Relaxed crystal structures

Bi2SeS2 (R-3m), relaxed in r2SCAN+rVV10:
{"group": "R-3m", "cell": {"a": 4.068, "c": 28.452}, "sites": [["Bi", "6c", 0, 0, 0.4027], ["Se", "3a", 0, 0, 0], ["S", "6c", 0, 0, 0.2147]]}

Bi2SeS2 (Pnma), relaxed in r2SCAN+rVV10:
{"group": "Pnma", "cell": {"a": 11.586, "b": 4.033, "c": 11.189}, "sites": [["Bi", "4c", 0.5111, 0.25, 0.1707], ["Bi", "4c", 0.6576, 0.75, 0.4715], ["S", "4c", 0.6177, 0.75, 0.0571], ["Se", "4c", 0.7206, 0.25, 0.3039], ["S", "4c", 0.4547, 0.75, 0.3713]]}

BiSc3S6 (P21/m), relaxed in r2SCAN+rVV10:
{"group": "P2_1/m", "cell": {"a": 10.853, "b": 3.796, "c": 12.415, "beta": 125.77}, "sites": [["Bi", "2e", 0.1546, 0.25, 0.4622], ["Sc", "2e", 0.3259, 0.25, 0.83], ["Sc", "2e", 0.4256, 0.25, 0.3393], ["Sc", "2e", 0.895, 0.25, 0.0578], ["S", "2e", 0.049, 0.25, 0.7776], ["S", "2e", 0.1665, 0.25, 0.1094], ["S", "2e", 0.4496, 0.25, 0.7025], ["S", "2e", 0.665, 0.25, 0.5811], ["S", "2e", 0.6342, 0.25, 0.0192], ["S", "2e", 0.8472, 0.25, 0.3772]]}

BiIn3S6 (P21/m), relaxed in r2SCAN+rVV10:
{"group": "P2_1/m", "cell": {"a": 11.338, "b": 3.913, "c": 10.805, "beta": 112.72}, "sites": [["Bi", "2e", 0.0527, 0.25, 0.19], ["In", "2e", 0.1614, 0.25, 0.5943], ["In", "2e", 0.4429, 0.25, 0.3387], ["In", "2e", 0.6825, 0.25, 0.9834], ["S", "2e", 0.104, 0.25, 0.9598], ["S", "2e", 0.3939, 0.25, 0.5605], ["S", "2e", 0.4632, 0.25, 0.1091], ["S", "2e", 0.7334, 0.25, 0.7688], ["S", "2e", 0.7963, 0.25, 0.2358], ["S", "2e", 0.9195, 0.25, 0.5797]]}

Bi3InS6 (P21/m), relaxed in r2SCAN+rVV10:
{"group": "P2_1/m", "cell": {"a": 12.002, "b": 3.929, "c": 10.404, "beta": 92.34}, "sites": [["In", "2e", 0.5262, 0.25, 0.1565], ["Bi", "2e", 0.6553, 0.75, 0.4639], ["Bi", "2e", 0.0168, 0.25, 0.3274], ["Bi", "2e", 0.1629, 0.75, 0.0382], ["S", "2e", 0.6208, 0.75, 0.0261], ["S", "2e", 0.7055, 0.25, 0.2988], ["S", "2e", 0.4591, 0.75, 0.3384], ["S", "2e", 0.1271, 0.75, 0.4553], ["S", "2e", 0.2106, 0.25, 0.2083], ["S", "2e", 0.9582, 0.75, 0.1294]]}

Bi3InS6 (P21/m), relaxed in r2SCAN+rVV10:
{"group": "P2_1/m", "cell": {"a": 9.774, "b": 3.972, "c": 13.065, "beta": 90}, "sites": [["Bi", "2e", 0.0117, 0.25, 0.3444], ["Bi", "2e", 0.526, 0.25, 0.1454], ["Bi", "2e", 0.6659, 0.25, 0.5468], ["In", "2e", 0.1561, 0.25, 0.9626], ["S", "2e", 0.1443, 0.25, 0.5258], ["S", "2e", 0.3055, 0.25, 0.7987], ["S", "2e", 0.4863, 0.25, 0.3689], ["S", "2e", 0.6668, 0.25, 0.9683], ["S", "2e", 0.8218, 0.25, 0.7174], ["S", "2e", 0.9869, 0.25, 0.113]]}
